Relaxed structures: Fm-3m CdF2(111) on I-42d AgGaS2(110)

7 cells of CdF2(111) on 2 of AgGaS2(110), with [1-21] along [1-11]; the film is strained by −0.3% and −4.3% in the plane and +3.4% along its normal. The learned potential PET-MAD placed the film on the substrate, for up to three pairs of terminations. DFT then relaxed up to 6 Å on each side of the interface, with the rest of the substrate held and the rest of the film rigid, and the same atoms of each slab alone.

The interface (22 Ag, 42 Cd, 84 F, 22 Ga and 44 S atoms), relaxed in r2SCAN+rVV10:
214
Lattice="6.56 0 0 -3.0938 12.75 0 0 0 53.76" pbc="T T F"
S 2.85 5.71 6.525
S 1.303 12.085 6.525
S 0.042 2.32 7.179
S -1.504 8.695 7.179
Ag 2.267 3.533 7.498
Ag 0.72 9.908 7.498
Ga 6.098 0.163 7.553
Ga 4.551 6.538 7.553
Ag 1.957 6.259 8.831
Ag 0.41 12.634 8.831
S -0.564 5.521 8.943
S -2.111 11.896 8.943
Ga 5.769 3.246 9.068
Ga 4.222 9.621 9.068
S 3.637 2.438 9.289
S 2.09 8.813 9.289
S 0.32 2.533 10.953
S -1.227 8.908 10.953
Ag 6.537 0.018 11.129
Ga 2.497 3.181 11.113
Ag 4.991 6.393 11.129
Ga 0.95 9.556 11.113
S 2.626 5.462 11.225
S 1.079 11.837 11.225
S 3.425 2.27 12.981
S 1.878 8.645 12.981
Ga 3.28 0 13.134
Ag -0.773 3.188 13.134
Ga 1.733 6.375 13.134
Ag -2.32 9.562 13.134
S -0.439 5.699 13.288
S -1.986 12.074 13.288
S 2.841 5.699 15.008
S 1.294 12.074 15.008
Ga 0 0 15.162
Ag 2.507 3.188 15.162
Ga -1.547 6.375 15.162
Ag 0.96 9.562 15.162
S 0.145 2.27 15.316
S -1.402 8.645 15.316
S -0.629 5.457 17.036
S -2.175 11.832 17.036
Ag 3.28 0 17.189
Ga -0.773 3.188 17.189
Ag 1.733 6.375 17.189
Ga -2.32 9.562 17.189
S 3.615 2.511 17.343
S 2.068 8.886 17.343
S 0.335 2.511 19.063
S -1.212 8.886 19.063
Ag 0 0 19.217
Ga 2.507 3.188 19.217
Ag -1.547 6.375 19.217
Ga 0.96 9.562 19.217
S 2.651 5.457 19.371
S 1.105 11.832 19.371
S 3.425 2.27 21.091
S 1.878 8.645 21.091
Ga 3.28 0 21.244
Ag -0.773 3.188 21.244
Ga 1.733 6.375 21.244
Ag -2.32 9.562 21.244
S -0.439 5.699 21.398
S -1.986 12.074 21.398
S 2.83 5.654 23.098
Ag 2.363 3.148 23.223
Ag 0.929 9.701 23.174
S 1.243 12.174 23.212
Ga 5.001 6.349 23.271
Ga 3.458 12.748 23.288
S -1.358 8.614 23.385
S -0.002 2.274 23.515
S -2.091 11.809 25.136
S -0.766 5.423 25.195
Ag 1.675 6.309 25.249
S 2.131 8.84 25.235
Ga -2.248 9.525 25.275
Ga 5.498 3.157 25.365
S 3.34 2.393 25.482
Ag 0.304 12.59 25.778
Ag 4.309 6.47 27.005
Ag 3.045 12.729 26.981
Ga 2.055 3.346 27.096
Ga 1.021 9.436 27.085
S -1.19 8.825 27.153
S -0.054 2.477 27.289
S 2.119 5.489 27.624
S 1.095 11.487 27.962
F 1.936 8.481 28.361
F 2.492 2.666 28.79
F 4.763 4.815 29.283
F -1.872 12.176 29.302
F 4.532 1.164 29.541
F -1.711 8.337 29.908
Cd 2.537 4.813 30.15
Cd -0.825 10.356 30.063
Cd 5.554 2.952 30.162
Cd 2.554 12.143 30.209
Cd 2.433 1.072 30.338
Cd -0.758 6.426 30.344
F 1.327 6.685 30.339
Cd 2.688 8.367 30.447
F 0.431 4.388 30.913
F 0.292 1.291 30.955
F 0.679 9.13 31.043
F 3.567 10.358 30.971
F 3.462 3.038 31.146
F 0.392 11.982 31.084
F 3.733 6.41 31.226
F 2.36 1.142 32.634
F -0.654 6.647 32.588
F 2.557 12.168 32.58
F 5.641 2.995 32.655
F 2.387 4.819 32.731
F 2.569 8.453 32.726
F -0.888 10.315 32.678
Cd 0.321 8.515 33.399
Cd 0.171 1.197 33.46
Cd 3.489 3.001 33.484
Cd 0.278 4.797 33.474
Cd 3.565 6.611 33.522
Cd 3.604 10.313 33.493
Cd 0.335 12.084 33.46
F 4.551 1.154 34.285
F 1.319 2.958 34.301
F 4.672 4.826 34.285
F 1.365 6.677 34.311
F -1.835 8.424 34.285
F 1.438 10.305 34.26
F -1.847 12.139 34.308
F 0.156 1.197 35.845
F 3.463 3.019 35.845
F 0.209 4.84 35.845
F 3.516 6.662 35.845
F 0.262 8.483 35.845
F 3.569 10.305 35.845
F 0.315 12.126 35.845
Cd 4.542 1.192 36.666
Cd 1.289 3.014 36.666
Cd 4.595 4.835 36.666
Cd 1.342 6.657 36.666
Cd -1.912 8.478 36.666
Cd 1.395 10.299 36.666
Cd -1.858 12.121 36.666
F 2.368 1.187 37.486
F 5.674 3.009 37.486
F 2.421 4.83 37.486
F -0.833 6.652 37.486
F 2.474 8.473 37.486
F -0.779 10.295 37.486
F 2.527 12.116 37.486
F 4.529 1.197 39.056
F 1.276 3.019 39.056
F 4.582 4.84 39.056
F 1.329 6.662 39.056
F -1.924 8.483 39.056
F 1.382 10.305 39.056
F -1.871 12.126 39.056
Cd 2.355 1.192 39.877
Cd 5.662 3.014 39.877
Cd 2.409 4.835 39.877
Cd -0.845 6.657 39.877
Cd 2.462 8.478 39.877
Cd -0.792 10.299 39.877
Cd 2.515 12.121 39.877
F 0.181 1.187 40.697
F 3.488 3.009 40.697
F 0.234 4.83 40.697
F 3.541 6.652 40.697
F 0.287 8.473 40.697
F 3.594 10.295 40.697
F 0.341 12.116 40.697
F 2.319 1.209 42.248
F 5.625 3.03 42.248
F 2.372 4.852 42.248
F -0.882 6.673 42.248
F 2.425 8.495 42.248
F -0.828 10.316 42.248
F 2.478 12.137 42.248
Cd 0.138 1.205 43.075
Cd 3.445 3.026 43.075
Cd 0.191 4.848 43.075
Cd 3.498 6.669 43.075
Cd 0.245 8.49 43.075
Cd 3.551 10.312 43.075
Cd 0.298 12.133 43.075
F 4.519 1.2 43.882
F 1.266 3.022 43.882
F 4.573 4.843 43.882
F 1.319 6.665 43.882
F -1.934 8.486 43.882
F 1.372 10.307 43.882
F -1.881 12.129 43.882
F 0.098 1.22 45.434
F 3.404 3.041 45.434
F 0.151 4.862 45.434
F 3.457 6.684 45.434
F 0.204 8.505 45.434
F 3.511 10.327 45.434
F 0.257 12.148 45.434
Cd 4.475 1.217 46.276
Cd 1.222 3.038 46.276
Cd 4.528 4.86 46.276
Cd 1.275 6.681 46.276
Cd -1.979 8.503 46.276
Cd 1.328 10.324 46.276
Cd -1.925 12.145 46.276
F 2.281 1.218 47.111
F 5.587 3.039 47.111
F 2.334 4.861 47.111
F -0.919 6.682 47.111
F 2.387 8.503 47.111
F -0.866 10.325 47.111
F 2.44 12.146 47.111

The strained slab of Fm-3m CdF2(111) alone (42 Cd and 84 F atoms), relaxed in r2SCAN+rVV10:
126
Lattice="6.56 0 0 -3.0938 12.75 0 0 0 30.72" pbc="T T F"
F 4.564 1.153 6.53
F 1.311 2.973 6.529
F 4.618 4.794 6.529
F 1.364 6.617 6.528
F -1.888 8.437 6.528
F 1.417 10.258 6.528
F -1.837 12.078 6.529
Cd 2.366 1.152 7.367
Cd 5.674 2.974 7.368
Cd 2.421 4.796 7.367
Cd -0.833 6.617 7.367
Cd 2.475 8.438 7.366
Cd -0.78 10.259 7.367
Cd 2.526 12.081 7.367
F 0.188 1.149 8.186
F 3.495 2.97 8.185
F 0.242 4.792 8.185
F 3.549 6.614 8.184
F 0.297 8.434 8.185
F 3.601 10.256 8.184
F 0.346 12.077 8.185
F 2.327 1.168 9.741
F 5.632 2.989 9.741
F 2.379 4.81 9.742
F -0.874 6.633 9.74
F 2.432 8.455 9.74
F -0.821 10.275 9.742
F 2.487 12.098 9.742
Cd 0.147 1.165 10.562
Cd 3.454 2.986 10.562
Cd 0.199 4.808 10.562
Cd 3.507 6.629 10.562
Cd 0.253 8.45 10.562
Cd 3.56 10.272 10.562
Cd 0.307 12.092 10.562
F 4.528 1.16 11.379
F 1.275 2.983 11.379
F 4.58 4.803 11.381
F 1.328 6.625 11.38
F -1.926 8.447 11.38
F 1.382 10.266 11.38
F -1.873 12.089 11.38
F 0.105 1.181 12.934
F 3.411 3.002 12.934
F 0.158 4.823 12.934
F 3.464 6.645 12.934
F 0.211 8.466 12.934
F 3.518 10.288 12.934
F 0.264 12.109 12.934
Cd 4.491 1.175 13.755
Cd 1.237 2.997 13.755
Cd 4.544 4.818 13.755
Cd 1.291 6.64 13.755
Cd -1.963 8.461 13.755
Cd 1.344 10.282 13.755
Cd -1.91 12.104 13.755
F 2.317 1.171 14.575
F 5.623 2.992 14.575
F 2.37 4.813 14.575
F -0.884 6.635 14.575
F 2.423 8.456 14.575
F -0.83 10.278 14.575
F 2.476 12.099 14.575
F 4.478 1.181 16.145
F 1.225 3.002 16.145
F 4.531 4.823 16.145
F 1.278 6.645 16.145
F -1.976 8.466 16.145
F 1.331 10.288 16.145
F -1.922 12.109 16.145
Cd 2.304 1.175 16.966
Cd 5.611 2.997 16.966
Cd 2.357 4.818 16.966
Cd -0.896 6.64 16.966
Cd 2.411 8.461 16.966
Cd -0.843 10.282 16.966
Cd 2.464 12.104 16.966
F 0.13 1.171 17.786
F 3.437 2.992 17.786
F 0.183 4.813 17.786
F 3.49 6.635 17.786
F 0.236 8.456 17.786
F 3.543 10.278 17.786
F 0.289 12.099 17.786
F 2.268 1.192 19.337
F 5.574 3.013 19.337
F 2.321 4.835 19.337
F -0.933 6.656 19.337
F 2.374 8.478 19.337
F -0.88 10.299 19.337
F 2.427 12.12 19.337
Cd 0.087 1.188 20.164
Cd 3.394 3.009 20.164
Cd 0.14 4.831 20.164
Cd 3.447 6.652 20.164
Cd 0.193 8.474 20.164
Cd 3.5 10.295 20.164
Cd 0.247 12.116 20.164
F 4.468 1.183 20.971
F 1.215 3.005 20.971
F 4.521 4.826 20.971
F 1.268 6.648 20.971
F -1.985 8.469 20.971
F 1.321 10.29 20.971
F -1.932 12.112 20.971
F 0.046 1.203 22.522
F 3.353 3.024 22.522
F 0.1 4.845 22.522
F 3.406 6.667 22.522
F 0.153 8.488 22.522
F 3.459 10.31 22.522
F 0.206 12.131 22.522
Cd 4.424 1.2 23.365
Cd 1.171 3.021 23.365
Cd 4.477 4.843 23.365
Cd 1.224 6.664 23.365
Cd -2.03 8.486 23.365
Cd 1.277 10.307 23.365
Cd -1.977 12.129 23.365
F 2.23 1.201 24.2
F 5.536 3.022 24.2
F 2.283 4.844 24.2
F -0.971 6.665 24.2
F 2.336 8.486 24.2
F -0.917 10.308 24.2
F 2.389 12.129 24.2
